Relaxed structures: P63/mmc Ta3AlC2(0001) on P-6m2 WC(10-11)

8 cells of Ta3AlC2(0001) on 6 of WC(10-11), with [1-540] along [11-2-3]; the film is strained by +1.7% and −1.3% in the plane and +0.1% along its normal. The learned potential PET-MAD placed the film on the substrate, for up to three pairs of terminations. DFT then relaxed up to 6 Å on each side of the interface, with the rest of the substrate held and the rest of the film rigid, and the same atoms of each slab alone.

The interface (16 Al, 74 C, 48 Ta and 42 W atoms), relaxed in r2SCAN+rVV10:
180
Lattice="-2.9049 7.5774 0 -7.2623 -3.7887 0 0 0 44.8" pbc="T T F"
C -7.265 -0.844 7.072
C -4.36 -0.844 7.072
C -8.717 2.945 7.072
C -5.812 2.945 7.072
C -2.908 2.945 7.072
C -4.36 6.734 7.072
W -5.808 -2.392 7.358
W -7.26 1.397 7.358
W -4.355 1.397 7.358
W -1.45 1.397 7.358
W -5.808 5.185 7.358
W -2.903 5.185 7.358
C -7.263 -2.931 8.915
C -8.715 0.858 8.915
C -5.81 0.858 8.915
C -2.905 0.858 8.915
C -7.263 4.646 8.915
C -4.358 4.646 8.915
W -7.263 -0.765 9.207
W -4.358 -0.765 9.207
W -8.716 3.023 9.207
W -5.811 3.023 9.207
W -2.906 3.023 9.207
W -4.358 6.812 9.207
C -5.811 -1.276 10.81
C -2.906 -1.276 10.81
C -7.264 2.513 10.81
C -4.359 2.513 10.81
C -1.454 2.513 10.81
C -2.906 6.301 10.81
W -7.262 -2.887 11.114
W -8.715 0.901 11.114
W -5.81 0.901 11.114
W -2.905 0.901 11.114
W -7.262 4.69 11.114
W -4.357 4.69 11.114
C -7.262 0.393 12.693
C -4.357 0.393 12.693
C -1.453 0.393 12.693
C -8.715 4.182 12.693
C -5.81 4.182 12.693
C -2.905 4.182 12.693
W -5.81 -1.223 13.007
W -2.905 -1.223 13.007
W -7.262 2.566 13.007
W -4.357 2.566 13.007
W -1.453 2.566 13.007
W -2.905 6.355 13.007
C -7.263 -1.723 14.582
C -4.359 -1.723 14.585
C -8.717 2.064 14.579
C -5.811 2.064 14.579
C -2.903 2.062 14.58
C -4.359 5.852 14.58
W -4.356 0.45 14.887
W -1.451 0.445 14.885
W -7.264 0.45 14.881
W -8.718 4.235 14.886
W -5.816 4.236 14.881
W -2.909 4.237 14.877
C -5.812 -0.052 16.435
C -2.9 -0.057 16.443
C -7.269 3.741 16.448
C -4.36 3.739 16.431
C -1.451 3.737 16.425
C -2.903 7.523 16.455
W -7.256 -1.673 16.793
W -4.371 -1.678 16.796
W -8.716 2.119 16.784
W -5.806 2.13 16.776
W -2.889 2.124 16.78
W -4.369 5.894 16.791
C -7.251 1.628 18.406
C -4.319 1.653 18.407
C -1.415 1.659 18.407
C -5.841 5.357 18.436
C -2.923 5.365 18.406
C -5.812 -2.158 18.474
W -8.684 0.015 18.562
W -5.782 0.03 18.569
W -2.932 0.002 18.59
W -0.089 -0.037 18.621
W -7.332 3.775 18.623
W -4.37 3.784 18.584
Ta -7.044 1.408 20.714
Ta -3.941 1.835 20.706
Ta -8.054 -1.529 20.753
Ta -2.823 4.719 20.784
Ta -4.976 -1.061 20.862
Ta -5.865 4.266 20.881
Ta -1.887 -0.519 20.998
Ta -8.95 3.801 20.976
C -5.591 2.461 22.049
C -2.486 2.926 22.036
C -6.672 -0.368 22.064
C -3.602 0.12 22.127
C -8.671 2.005 22.091
C -0.504 0.6 22.181
C -7.551 4.852 22.201
C -4.47 5.315 22.16
Ta -8.353 0.259 23.357
Ta -5.276 0.738 23.376
Ta -2.194 1.223 23.436
Ta -7.252 3.089 23.416
Ta -4.164 3.561 23.365
Ta -6.369 -2.099 23.468
Ta -3.275 -1.64 23.484
Ta -3.087 6.406 23.459
C -8.051 -1.472 24.733
C -4.957 -0.994 24.742
C -1.863 -0.528 24.748
C -6.964 1.341 24.723
C -3.883 1.827 24.729
C -8.939 3.719 24.746
C -5.849 4.182 24.735
C -2.771 4.653 24.726
Ta -6.637 -0.393 25.993
Ta -3.551 0.08 25.993
Ta -0.464 0.554 25.993
Ta -8.634 1.975 25.993
Ta -5.548 2.448 25.993
Ta -2.462 2.922 25.993
Ta -7.545 4.816 25.993
Ta -4.459 5.29 25.993
Al -6.322 -2.138 28.212
Al -3.235 -1.665 28.212
Al -8.319 0.23 28.212
Al -5.232 0.703 28.212
Al -2.146 1.177 28.212
Al -7.23 3.071 28.212
Al -4.143 3.545 28.212
Al -3.054 6.386 28.212
Ta -6.638 -0.392 30.432
Ta -3.552 0.082 30.432
Ta -0.465 0.555 30.432
Ta -8.635 1.976 30.432
Ta -5.549 2.45 30.432
Ta -2.462 2.923 30.432
Ta -7.546 4.818 30.432
Ta -4.459 5.291 30.432
C -8.041 -1.488 31.697
C -4.954 -1.014 31.697
C -1.868 -0.541 31.697
C -6.951 1.354 31.697
C -3.865 1.827 31.697
C -8.948 3.722 31.697
C -5.862 4.195 31.697
C -2.776 4.669 31.697
Ta -6.354 -2.113 33.004
Ta -3.267 -1.639 33.004
Ta -8.351 0.255 33.004
Ta -5.265 0.729 33.004
Ta -2.178 1.202 33.004
Ta -7.262 3.097 33.004
Ta -4.175 3.57 33.004
Ta -3.086 6.412 33.004
C -6.663 -0.37 34.312
C -3.576 0.104 34.312
C -0.49 0.577 34.312
C -8.66 1.998 34.312
C -5.573 2.472 34.312
C -2.487 2.945 34.312
C -7.57 4.84 34.312
C -4.484 5.313 34.312
Ta -8.064 -1.467 35.553
Ta -4.978 -0.994 35.553
Ta -1.891 -0.52 35.553
Ta -6.975 1.374 35.553
Ta -3.888 1.848 35.553
Ta -8.972 3.742 35.553
Ta -5.886 4.216 35.553
Ta -2.799 4.689 35.553
Al -6.384 -2.083 37.745
Al -3.297 -1.61 37.745
Al -8.381 0.285 37.745
Al -5.294 0.758 37.745
Al -2.208 1.232 37.745
Al -7.291 3.126 37.745
Al -4.205 3.6 37.745
Al -3.116 6.441 37.745

The strained slab of P63/mmc Ta3AlC2(0001) alone (16 Al, 32 C and 48 Ta atoms), relaxed in r2SCAN+rVV10:
96
Lattice="-2.9049 7.5774 0 -7.2623 -3.7887 0 0 0 30.24" pbc="T T F"
Ta -8.073 -1.466 6.71
Ta -4.987 -0.993 6.711
Ta -1.9 -0.519 6.71
Ta -6.984 1.375 6.71
Ta -3.898 1.849 6.71
Ta -8.981 3.743 6.71
Ta -5.895 4.217 6.71
Ta -2.808 4.69 6.71
C -6.671 -0.374 7.898
C -3.584 0.1 7.899
C -0.498 0.574 7.898
C -8.668 1.994 7.899
C -5.581 2.468 7.898
C -2.495 2.942 7.899
C -7.579 4.836 7.899
C -4.492 5.309 7.898
Ta -6.359 -2.116 9.213
Ta -3.271 -1.643 9.213
Ta -8.355 0.251 9.213
Ta -5.269 0.725 9.213
Ta -2.182 1.198 9.213
Ta -7.266 3.092 9.213
Ta -4.18 3.566 9.213
Ta -3.091 6.408 9.213
C -8.044 -1.495 10.547
C -4.957 -1.021 10.547
C -1.871 -0.547 10.547
C -6.954 1.347 10.547
C -3.868 1.82 10.547
C -8.951 3.715 10.547
C -5.865 4.188 10.547
C -2.778 4.662 10.547
Ta -6.635 -0.406 11.802
Ta -3.549 0.067 11.802
Ta -0.462 0.541 11.802
Ta -8.632 1.962 11.802
Ta -5.546 2.435 11.802
Ta -2.46 2.909 11.802
Ta -7.543 4.803 11.802
Ta -4.457 5.277 11.802
Al -6.32 -2.151 14.021
Al -3.233 -1.678 14.021
Al -8.317 0.217 14.021
Al -5.231 0.69 14.021
Al -2.144 1.164 14.021
Al -7.228 3.058 14.021
Al -4.141 3.532 14.021
Al -3.052 6.373 14.021
Ta -6.636 -0.405 16.241
Ta -3.55 0.069 16.241
Ta -0.463 0.542 16.241
Ta -8.633 1.963 16.241
Ta -5.547 2.437 16.241
Ta -2.46 2.91 16.241
Ta -7.544 4.804 16.241
Ta -4.457 5.278 16.241
C -8.039 -1.501 17.506
C -4.952 -1.027 17.506
C -1.866 -0.554 17.506
C -6.949 1.341 17.506
C -3.863 1.814 17.506
C -8.947 3.708 17.506
C -5.86 4.182 17.506
C -2.774 4.656 17.506
Ta -6.352 -2.126 18.813
Ta -3.265 -1.652 18.813
Ta -8.349 0.242 18.813
Ta -5.263 0.716 18.813
Ta -2.176 1.189 18.813
Ta -7.26 3.084 18.813
Ta -4.173 3.557 18.813
Ta -3.084 6.399 18.813
C -6.661 -0.383 20.121
C -3.574 0.091 20.121
C -0.488 0.564 20.121
C -8.658 1.985 20.121
C -5.571 2.459 20.121
C -2.485 2.932 20.121
C -7.568 4.827 20.121
C -4.482 5.3 20.121
Ta -8.062 -1.48 21.362
Ta -4.976 -1.007 21.362
Ta -1.889 -0.533 21.362
Ta -6.973 1.361 21.362
Ta -3.886 1.835 21.362
Ta -8.97 3.729 21.362
Ta -5.884 4.203 21.362
Ta -2.797 4.676 21.362
Al -6.382 -2.096 23.554
Al -3.295 -1.623 23.554
Al -8.379 0.272 23.554
Al -5.292 0.745 23.554
Al -2.206 1.219 23.554
Al -7.289 3.113 23.554
Al -4.203 3.587 23.554
Al -3.114 6.428 23.554
